Relaxed structures from a DFT study of the etch step (*O)2SiF2 + COF2(g) → (*O)SiF3 + *OCOF (COF2 breaking the Si-O back bond) on α-quartz SiO2(0001) with 9.7 geminal silanols per nm²

They can include metastable forms, forms that only their symmetry keeps from distorting, and reference structures, such as a clean host or a free molecule. Many lattices were held, and may come from another functional. Learned potentials proposed many of the starting structures, and made any amorphous part.

A slab (1 C, 4 F, 26 H, 83 O and 35 Si atoms), relaxed in r2SCAN+rVV10 with the first 56 atoms held:
149
Lattice="12.8783 0 0 -6.4392 11.153 0 0 0 25" pbc="T T F"
O 4.898 0.035 6
H 0.004 0.703 6.009
O 0.299 1.628 6
H 8.283 2.296 6.009
O 8.578 3.221 6
H 3.683 3.89 6.009
O 3.978 4.815 6
H -0.916 5.483 6.009
O -0.621 6.408 6
H 7.363 7.076 6.009
O 7.658 8.001 6
H 2.764 8.669 6.009
O 3.058 9.595 6
H -1.836 10.263 6.009
H 6.634 0.006 6.192
H 2.035 1.599 6.192
H 10.314 3.192 6.192
H 5.714 4.786 6.192
H 1.115 6.379 6.192
H -3.484 7.972 6.192
H 4.794 9.565 6.192
O 7.541 0.274 6.441
O 2.942 1.867 6.441
O -1.658 3.46 6.441
O 6.621 5.053 6.441
O 2.022 6.647 6.441
O -2.578 8.24 6.441
O 5.701 9.833 6.441
Si 4.106 0.968 7.098
Si -0.493 2.562 7.098
Si 7.786 4.155 7.098
Si 3.187 5.748 7.098
Si -1.413 7.341 7.098
Si 6.866 8.935 7.098
Si 2.267 10.528 7.098
O 9.677 0.513 7.697
O 5.077 2.107 7.697
O 0.478 3.7 7.697
O 8.757 5.293 7.697
O 4.157 6.887 7.697
O -0.442 8.48 7.697
O -5.042 10.073 7.697
O -0.869 1.538 8.291
O 7.41 3.131 8.291
O 2.81 4.724 8.291
O -1.789 6.317 8.291
O 6.49 7.911 8.291
O 1.891 9.504 8.291
O -2.709 11.097 8.291
Si 10.744 0.739 8.89
Si 6.144 2.333 8.89
Si 1.545 3.926 8.89
Si -3.054 5.519 8.89
Si 5.225 7.113 8.89
Si 0.625 8.706 8.89
Si -3.974 10.299 8.89
O 6.627 0.911 9.476
O 2.027 2.511 9.493
O 10.307 4.107 9.495
O 5.712 5.689 9.464
O 1.086 7.284 9.489
O -3.495 8.886 9.494
O 4.789 10.47 9.476
O 10.068 1.574 10.094
O 5.455 3.157 10.092
O 0.863 4.759 10.097
O 9.135 6.368 10.089
O 4.542 7.941 10.095
O -0.066 9.534 10.09
O -4.652 11.139 10.098
Si 1.745 1.481 10.708
Si 10.031 3.067 10.704
Si 5.412 4.66 10.672
Si 0.814 6.252 10.703
Si -3.77 7.858 10.711
Si 4.488 9.441 10.684
Si -0.112 11.031 10.681
O 4.865 0.095 11.328
O 8.558 3.274 11.338
O 3.945 4.882 11.303
O 3.02 9.663 11.315
O 0.298 1.706 11.383
O -0.636 6.449 11.391
O 7.671 8.119 11.408
O 7.437 0.094 11.834
O 2.883 1.702 11.842
O -1.72 3.295 11.838
O 6.535 4.887 11.81
O 1.955 6.499 11.823
O -2.628 8.084 11.836
O 5.601 9.669 11.835
Si 7.849 4.211 12.449
Si 3.265 5.8 12.447
Si 4.191 1.013 12.474
Si -0.429 2.604 12.524
Si -1.355 7.361 12.516
Si 6.9 9.014 12.514
Si 2.324 10.58 12.453
O 8.898 5.336 12.929
O 9.793 0.554 12.951
O 5.266 2.073 13.021
O 4.346 6.885 12.952
O 0.614 3.706 13.07
O -0.296 8.451 13.061
O -4.984 10.174 13.066
O 2.854 4.934 13.74
O 1.932 9.69 13.748
O 3.766 0.092 13.753
O -0.889 1.708 13.78
O 7.425 3.372 13.765
O -1.84 6.528 13.813
O 6.489 8.128 13.804
Si 10.742 0.803 14.252
Si 6.207 2.443 14.298
Si 1.646 4.005 14.284
Si -3.08 5.582 14.264
Si 5.23 7.22 14.268
Si 0.716 8.777 14.281
Si -3.942 10.412 14.253
F -3.353 9.017 14.776
O 2.281 2.634 14.855
O -2.414 4.276 14.902
O 4.954 10.642 14.891
O 6.981 1.179 14.955
H 10.042 3.407 15.048
O 5.871 5.889 14.964
O 1.456 7.514 14.962
H 6.828 5.942 15.149
H 4.504 9.813 15.133
H 6.585 0.311 15.166
H 3.174 2.721 15.228
H 1.072 6.634 15.181
H 8.878 1.479 15.299
O 9.835 1.681 15.313
H 5.329 4.189 15.343
H -4.059 7.287 15.317
H 3.324 7.817 15.274
O 4.276 8.04 15.303
O 5.28 3.212 15.386
O 0.889 4.926 15.407
O 8.823 6.323 15.354
O -0.106 9.704 15.364
H -1.015 9.44 15.542
F -4.608 11.03 15.524
H 0.156 4.499 15.878
O -0.549 2.898 16.878
C 11.406 2.475 17.477
F 11.28 1.248 17.915
F 10.357 3.163 17.859

A slab (1 C, 4 F, 26 H, 83 O and 35 Si atoms), relaxed in r2SCAN+rVV10 with the first 56 atoms held:
149
Lattice="12.8783 0 0 -6.4392 11.153 0 0 0 25" pbc="T T F"
O 4.898 0.035 6
H 0.004 0.703 6.009
O 0.299 1.628 6
H 8.283 2.296 6.009
O 8.578 3.221 6
H 3.683 3.89 6.009
O 3.978 4.815 6
H -0.916 5.483 6.009
O -0.621 6.408 6
H 7.363 7.076 6.009
O 7.658 8.001 6
H 2.764 8.669 6.009
O 3.058 9.595 6
H -1.836 10.263 6.009
H 6.634 0.006 6.192
H 2.035 1.599 6.192
H 10.314 3.192 6.192
H 5.714 4.786 6.192
H 1.115 6.379 6.192
H -3.484 7.972 6.192
H 4.794 9.565 6.192
O 7.541 0.274 6.441
O 2.942 1.867 6.441
O -1.658 3.46 6.441
O 6.621 5.053 6.441
O 2.022 6.647 6.441
O -2.578 8.24 6.441
O 5.701 9.833 6.441
Si 4.106 0.968 7.098
Si -0.493 2.562 7.098
Si 7.786 4.155 7.098
Si 3.187 5.748 7.098
Si -1.413 7.341 7.098
Si 6.866 8.935 7.098
Si 2.267 10.528 7.098
O 9.677 0.513 7.697
O 5.077 2.107 7.697
O 0.478 3.7 7.697
O 8.757 5.293 7.697
O 4.157 6.887 7.697
O -0.442 8.48 7.697
O -5.042 10.073 7.697
O -0.869 1.538 8.291
O 7.41 3.131 8.291
O 2.81 4.724 8.291
O -1.789 6.317 8.291
O 6.49 7.911 8.291
O 1.891 9.504 8.291
O -2.709 11.097 8.291
Si 10.744 0.739 8.89
Si 6.144 2.333 8.89
Si 1.545 3.926 8.89
Si -3.054 5.519 8.89
Si 5.225 7.113 8.89
Si 0.625 8.706 8.89
Si -3.974 10.299 8.89
O 10.309 4.092 9.445
O 4.804 10.458 9.435
O 6.57 0.905 9.508
O 5.718 5.704 9.484
O 1.092 7.289 9.487
O -3.481 8.882 9.479
O 2.057 2.541 9.564
O 4.449 7.918 10.044
O 10.084 1.573 10.103
O 5.48 3.174 10.096
O 0.844 4.777 10.083
O 9.165 6.364 10.107
O -0.07 9.536 10.095
O -4.629 11.143 10.103
Si 4.393 9.422 10.599
Si 10.066 3.082 10.683
Si 5.448 4.668 10.695
Si 0.828 6.264 10.709
Si -3.729 7.864 10.706
Si -0.141 11.022 10.721
Si 1.783 1.47 10.755
O 2.93 9.738 11.173
O 8.616 3.318 11.349
O 4.861 0.041 11.446
O 0.311 1.671 11.387
O 3.991 4.858 11.363
O -0.589 6.51 11.448
O 7.683 8.129 11.358
O -1.639 3.361 11.755
O 6.601 4.934 11.793
O 1.998 6.494 11.8
O -2.604 8.115 11.837
O 5.462 9.538 11.793
O 7.41 0.125 11.865
O 2.882 1.604 11.953
Si 6.777 8.904 12.42
Si 2.33 10.61 12.4
Si -0.405 2.624 12.485
Si 7.914 4.27 12.454
Si 3.286 5.802 12.47
Si 4.215 0.961 12.613
Si -1.321 7.442 12.558
O 9.808 0.575 12.894
O -5.306 10.298 12.886
O 0.721 3.644 13.034
O 8.971 5.375 12.958
O 4.362 6.883 12.98
O 5.275 2.085 13.081
O -0.283 8.55 13.12
O 7.472 3.424 13.747
O 2.057 9.636 13.654
O -0.958 1.817 13.754
O 2.842 4.968 13.777
O 6.496 8.103 13.767
O 3.845 0.091 13.946
O -1.805 6.62 13.855
C -4.985 10.604 14.082
Si 10.717 0.854 14.22
F 1.249 0.729 14.307
Si 6.294 2.471 14.293
Si 1.599 4.095 14.317
Si -3.006 5.619 14.302
Si 5.264 7.186 14.299
Si 0.835 8.791 14.278
O -2.143 4.332 14.805
O 5.025 10.693 14.781
O 7.171 1.242 14.885
O 1.532 7.458 14.869
O -4.451 9.909 14.922
O 6.04 5.941 14.958
O 2.406 2.951 15.148
H 10.314 3.506 15.117
H 1.06 6.631 15.111
H 4.589 9.876 15.086
H -0.343 4.786 15.184
H 5.672 5.062 15.193
H 6.784 0.434 15.271
H 8.869 1.551 15.263
O 9.839 1.696 15.3
O 0.616 4.97 15.283
H 7.987 6.23 15.342
H 3.394 7.831 15.312
O 4.346 8.046 15.335
O 5.433 3.36 15.364
H 4.491 3.142 15.46
O 8.95 6.232 15.467
O 0.249 9.746 15.458
Si -2.773 10.96 15.548
H 1.96 2.362 15.765
H -0.506 9.437 15.974
F 4.924 0.638 16.115
F -2.352 9.517 16.06
F 2.601 0.556 16.466

A slab (1 C, 4 F, 26 H, 83 O and 35 Si atoms), relaxed in r2SCAN+rVV10 with the first 56 atoms held:
149
Lattice="12.8783 0 0 -6.4392 11.153 0 0 0 25" pbc="T T F"
O 4.898 0.035 6
H 0.004 0.703 6.009
O 0.299 1.628 6
H 8.283 2.296 6.009
O 8.578 3.221 6
H 3.683 3.89 6.009
O 3.978 4.815 6
H -0.916 5.483 6.009
O -0.621 6.408 6
H 7.363 7.076 6.009
O 7.658 8.001 6
H 2.764 8.669 6.009
O 3.058 9.595 6
H -1.836 10.263 6.009
H 6.634 0.006 6.192
H 2.035 1.599 6.192
H 10.314 3.192 6.192
H 5.714 4.786 6.192
H 1.115 6.379 6.192
H -3.484 7.972 6.192
H 4.794 9.565 6.192
O 7.541 0.274 6.441
O 2.942 1.867 6.441
O -1.658 3.46 6.441
O 6.621 5.053 6.441
O 2.022 6.647 6.441
O -2.578 8.24 6.441
O 5.701 9.833 6.441
Si 4.106 0.968 7.098
Si -0.493 2.562 7.098
Si 7.786 4.155 7.098
Si 3.187 5.748 7.098
Si -1.413 7.341 7.098
Si 6.866 8.935 7.098
Si 2.267 10.528 7.098
O 9.677 0.513 7.697
O 5.077 2.107 7.697
O 0.478 3.7 7.697
O 8.757 5.293 7.697
O 4.157 6.887 7.697
O -0.442 8.48 7.697
O -5.042 10.073 7.697
O -0.869 1.538 8.291
O 7.41 3.131 8.291
O 2.81 4.724 8.291
O -1.789 6.317 8.291
O 6.49 7.911 8.291
O 1.891 9.504 8.291
O -2.709 11.097 8.291
Si 10.744 0.739 8.89
Si 6.144 2.333 8.89
Si 1.545 3.926 8.89
Si -3.054 5.519 8.89
Si 5.225 7.113 8.89
Si 0.625 8.706 8.89
Si -3.974 10.299 8.89
O -3.445 8.882 9.44
O 6.575 0.912 9.519
O 2.059 2.524 9.508
O 10.31 4.099 9.467
O 5.691 5.693 9.483
O 1.081 7.289 9.51
O 4.828 10.486 9.486
O 10.005 1.558 10.061
O 5.466 3.167 10.093
O 0.811 4.755 10.064
O 9.159 6.385 10.097
O 4.542 7.942 10.091
O -0.074 9.546 10.091
O -4.608 11.134 10.124
Si 1.796 1.487 10.723
Si 9.969 3.055 10.654
Si 5.389 4.657 10.688
Si 0.769 6.234 10.699
Si -3.695 7.891 10.685
Si 4.477 9.443 10.665
Si -0.128 11.027 10.736
O 8.496 3.331 11.248
O 0.314 1.692 11.337
O 3.909 4.82 11.31
O 3.006 9.685 11.254
O -0.672 6.46 11.39
O 7.754 8.255 11.351
O 4.891 0.073 11.491
O 7.463 0.1 11.848
O -1.803 3.215 11.808
O 6.506 4.926 11.83
O 1.89 6.405 11.845
O -2.58 8.144 11.82
O 2.918 1.708 11.874
O 5.57 9.616 11.858
Si -0.465 2.588 12.438
Si 7.857 4.261 12.409
Si 2.356 10.578 12.44
Si 3.163 5.656 12.476
Si -1.331 7.408 12.53
Si 6.799 8.816 12.491
Si 4.193 1.027 12.61
O 9.86 0.529 12.924
O 0.487 3.795 12.907
O 8.944 5.354 12.882
O 5.291 2.099 13.14
O 4.175 6.741 13.058
O -0.234 8.459 13.075
O -5.263 9.959 13.448
O 6.438 7.697 13.544
O -0.814 1.692 13.735
O 7.509 3.392 13.716
O 2.752 4.73 13.734
O 2.04 9.63 13.706
O -1.852 6.609 13.829
O 3.668 0.219 13.908
Si 10.802 0.806 14.223
Si 1.396 4.015 14.228
Si -3.062 5.606 14.242
Si 6.4 2.38 14.299
Si 5.181 7.003 14.286
Si 0.826 8.733 14.276
O 7.322 1.116 14.75
C -5.234 10.06 14.721
O -2.216 4.324 14.782
O 5.052 10.634 14.834
O 1.895 2.642 14.907
O 1.564 7.428 14.882
O 5.906 5.789 15.042
H 6.917 0.315 15.136
H 10.262 3.478 15.07
H 1.091 6.601 15.129
H 4.607 9.802 15.087
H 8.979 1.521 15.242
H -0.414 4.837 15.205
O 9.945 1.698 15.285
H 5.595 4.899 15.309
O 0.555 4.974 15.253
H 7.913 6.123 15.308
H 3.437 7.859 15.307
O 4.401 8.023 15.299
O -4.761 11.009 15.33
O 8.87 6.277 15.361
F 7.206 9.067 15.445
O 0.137 9.653 15.428
Si 3.53 0.184 15.537
O 5.707 3.218 15.528
H 1.361 2.213 15.58
H -0.753 9.468 15.752
F 5.063 0.679 15.854
F -2.703 9.817 16.009
H 5.158 2.706 16.132
F 2.997 1.145 16.701

A slab (1 C, 4 F, 26 H, 83 O and 35 Si atoms), relaxed in r2SCAN+rVV10 with the first 56 atoms held:
149
Lattice="12.8783 0 0 -6.4392 11.153 0 0 0 25" pbc="T T F"
O 4.898 0.035 6
H 0.004 0.703 6.009
O 0.299 1.628 6
H 8.283 2.296 6.009
O 8.578 3.221 6
H 3.683 3.89 6.009
O 3.978 4.815 6
H -0.916 5.483 6.009
O -0.621 6.408 6
H 7.363 7.076 6.009
O 7.658 8.001 6
H 2.764 8.669 6.009
O 3.058 9.595 6
H -1.836 10.263 6.009
H 6.634 0.006 6.192
H 2.035 1.599 6.192
H 10.314 3.192 6.192
H 5.714 4.786 6.192
H 1.115 6.379 6.192
H -3.484 7.972 6.192
H 4.794 9.565 6.192
O 7.541 0.274 6.441
O 2.942 1.867 6.441
O -1.658 3.46 6.441
O 6.621 5.053 6.441
O 2.022 6.647 6.441
O -2.578 8.24 6.441
O 5.701 9.833 6.441
Si 4.106 0.968 7.098
Si -0.493 2.562 7.098
Si 7.786 4.155 7.098
Si 3.187 5.748 7.098
Si -1.413 7.341 7.098
Si 6.866 8.935 7.098
Si 2.267 10.528 7.098
O 9.677 0.513 7.697
O 5.077 2.107 7.697
O 0.478 3.7 7.697
O 8.757 5.293 7.697
O 4.157 6.887 7.697
O -0.442 8.48 7.697
O -5.042 10.073 7.697
O -0.869 1.538 8.291
O 7.41 3.131 8.291
O 2.81 4.724 8.291
O -1.789 6.317 8.291
O 6.49 7.911 8.291
O 1.891 9.504 8.291
O -2.709 11.097 8.291
Si 10.744 0.739 8.89
Si 6.144 2.333 8.89
Si 1.545 3.926 8.89
Si -3.054 5.519 8.89
Si 5.225 7.113 8.89
Si 0.625 8.706 8.89
Si -3.974 10.299 8.89
O 10.3 4.087 9.441
O 4.839 10.47 9.431
O 6.558 0.902 9.509
O 5.697 5.692 9.468
O 1.092 7.289 9.484
O -3.473 8.879 9.464
O 2.033 2.542 9.592
O 10.08 1.57 10.107
O 5.473 3.171 10.093
O 0.833 4.775 10.072
O 9.168 6.365 10.106
O 4.508 7.939 10.072
O -0.081 9.53 10.089
O -4.629 11.139 10.106
Si 4.476 9.448 10.623
Si 10.073 3.083 10.684
Si 5.43 4.666 10.685
Si 0.808 6.259 10.696
Si -3.719 7.869 10.698
Si -0.154 11.012 10.716
Si 1.777 1.457 10.78
O 3.009 9.774 11.185
O 0.311 1.63 11.443
O 8.633 3.33 11.376
O 3.975 4.851 11.36
O -0.619 6.484 11.418
O 7.7 8.133 11.352
O 4.86 0.021 11.463
O -1.614 3.36 11.733
O 7.411 0.105 11.843
O 6.592 4.946 11.771
O 1.97 6.487 11.794
O -2.59 8.128 11.82
O 5.556 9.616 11.81
O 2.89 1.588 11.966
Si 7.914 4.316 12.439
Si 2.331 10.608 12.387
Si -0.41 2.614 12.509
Si 3.263 5.805 12.456
Si -1.309 7.444 12.532
Si 6.853 8.926 12.451
Si 4.237 0.977 12.613
O 9.726 0.64 12.923
O 8.955 5.44 12.93
O 4.332 6.901 12.941
O 5.303 2.141 12.979
O -0.227 8.52 13.049
O -5.083 10.175 13
O 0.703 3.64 13.063
O 2.087 9.619 13.629
O 6.482 8.058 13.736
O -1.07 1.876 13.779
O 7.459 3.511 13.765
O 2.833 4.999 13.784
O -1.8 6.641 13.842
O 3.99 0.183 14.031
Si 10.68 0.831 14.213
Si 6.263 2.534 14.228
C -5.234 10.784 14.153
O 1.173 0.808 14.306
Si 1.605 4.103 14.326
Si -3.042 5.699 14.282
Si 5.222 7.194 14.265
Si 0.817 8.829 14.261
O 7.048 1.234 14.818
O -2.23 4.385 14.819
O 4.953 10.672 14.785
O 1.505 7.53 14.934
H 7.994 1.401 15.013
O 5.95 5.945 14.971
H 4.547 9.802 14.994
O 2.414 2.966 15.153
H 10.174 3.614 15.16
H -0.321 4.834 15.201
H 5.565 5.073 15.193
H 1.048 6.689 15.154
F -5.254 9.937 15.175
H 1.977 2.117 15.325
H 4.374 3.151 15.321
O 5.335 3.326 15.313
O 0.635 5.009 15.283
H 7.942 6.303 15.305
H 3.351 7.878 15.265
O 4.306 8.096 15.274
H 0.321 10.733 15.281
O 9.729 1.556 15.371
O 8.905 6.345 15.421
O 0.118 9.778 15.357
Si -2.454 10.969 15.602
F -2.577 9.423 15.778
F 2.746 0.457 16.338
H 9.92 1.297 16.279
F 5.146 0.468 16.428

A slab (1 C, 4 F, 26 H, 83 O and 35 Si atoms), relaxed in r2SCAN+rVV10 with the first 56 atoms held:
149
Lattice="12.8783 0 0 -6.4392 11.153 0 0 0 25" pbc="T T F"
O 4.898 0.035 6
H 0.004 0.703 6.009
O 0.299 1.628 6
H 8.283 2.296 6.009
O 8.578 3.222 6
H 3.683 3.89 6.009
O 3.978 4.815 6
H -0.916 5.483 6.009
O -0.621 6.408 6
H 7.363 7.076 6.009
O 7.658 8.001 6
H 2.764 8.669 6.009
O 3.058 9.595 6
H -1.836 10.263 6.009
H 6.634 0.006 6.192
H 2.035 1.599 6.192
H 10.314 3.192 6.192
H 5.714 4.786 6.192
H 1.115 6.379 6.192
H -3.484 7.972 6.192
H 4.794 9.565 6.192
O 7.541 0.274 6.441
O 2.942 1.867 6.441
O -1.658 3.46 6.441
O 6.621 5.054 6.441
O 2.022 6.647 6.441
O -2.578 8.24 6.441
O 5.701 9.833 6.441
Si 4.106 0.968 7.098
Si -0.493 2.562 7.098
Si 7.786 4.155 7.098
Si 3.186 5.748 7.098
Si -1.413 7.342 7.098
Si 6.866 8.935 7.098
Si 2.267 10.528 7.098
O 9.677 0.514 7.697
O 5.077 2.107 7.697
O 0.478 3.7 7.697
O 8.757 5.293 7.697
O 4.157 6.887 7.697
O -0.442 8.48 7.697
O -5.042 10.073 7.697
O -0.869 1.538 8.291
O 7.41 3.131 8.291
O 2.81 4.724 8.291
O -1.789 6.317 8.291
O 6.49 7.911 8.291
O 1.891 9.504 8.291
O -2.709 11.097 8.291
Si 10.744 0.739 8.89
Si 6.144 2.333 8.89
Si 1.545 3.926 8.89
Si -3.054 5.519 8.89
Si 5.224 7.113 8.89
Si 0.625 8.706 8.89
Si -3.974 10.299 8.89
O 6.686 0.917 9.454
O 2.05 2.523 9.515
O 10.271 4.1 9.49
O 5.687 5.684 9.48
O 1.088 7.295 9.522
O -3.469 8.898 9.492
O 4.829 10.484 9.484
O 10.03 1.565 10.079
O 5.475 3.14 10.111
O 0.832 4.756 10.076
O 9.142 6.413 10.101
O 4.532 7.94 10.084
O -0.093 9.537 10.069
O -4.661 11.134 10.091
Si -0.129 11.038 10.634
Si 1.705 1.471 10.692
Si 9.96 3.057 10.685
Si 5.399 4.646 10.685
Si 0.807 6.235 10.712
Si 4.481 9.439 10.668
Si -3.719 7.913 10.751
O 4.813 0.19 11.152
O 2.976 9.702 11.197
O 0.215 1.682 11.269
O 8.493 3.267 11.324
O 3.915 4.782 11.302
O -0.619 6.433 11.432
O 7.817 8.379 11.542
O -1.792 3.288 11.817
O 6.513 4.901 11.827
O 1.943 6.408 11.846
O -2.532 8.106 11.827
O 7.341 0.025 11.873
O 2.779 1.636 11.91
O 5.536 9.606 11.875
Si 4.129 0.927 12.404
Si -0.499 2.557 12.429
Si 2.281 10.527 12.397
Si 7.801 4.177 12.478
Si 3.214 5.651 12.475
Si -1.322 7.352 12.565
Si 6.824 9.012 12.656
O 9.709 0.534 12.907
O 0.571 3.623 12.976
O 8.886 5.236 13.015
O 4.275 6.713 13.013
O 5.169 1.893 13.134
O -0.257 8.416 13.163
O -2.724 10.831 13.426
O -5.514 10.202 13.645
O -0.937 1.623 13.662
O 7.326 3.284 13.73
O 2.803 4.72 13.732
O 6.455 7.849 13.702
O 2.048 9.545 13.656
O -1.846 6.496 13.822
Si 10.685 0.763 14.176
Si 6.2 2.297 14.331
Si 1.518 3.903 14.259
Si -3.043 5.515 14.311
Si 5.205 7.036 14.298
Si 0.873 8.65 14.301
C -2.282 10.604 14.631
O 4.937 10.526 14.716
O -2.176 4.236 14.835
O 1.592 7.309 14.848
O 7.144 1.113 14.925
F -2.361 9.293 14.887
O 2.166 2.599 14.974
O 5.911 5.792 15.038
H 4.483 9.684 14.977
H 1.13 6.473 15.089
H 10.286 3.42 15.17
H -0.325 4.686 15.235
Si -5.799 10.438 15.236
H 6.776 0.296 15.308
H 8.898 1.448 15.292
O 9.871 1.582 15.316
O 0.642 4.835 15.284
H 5.516 4.928 15.262
H 3.339 7.721 15.258
O 4.283 7.979 15.272
O 4.617 0.215 15.426
O 5.334 3.142 15.429
H 7.987 6.164 15.394
H 1.585 2.01 15.475
O 8.951 6.178 15.483
O 0.327 9.572 15.531
H 4.431 2.819 15.567
F 0.244 0.741 15.777
F -4.31 10.515 15.816
H -0.43 9.283 16.05
F 6.543 9.25 16.12
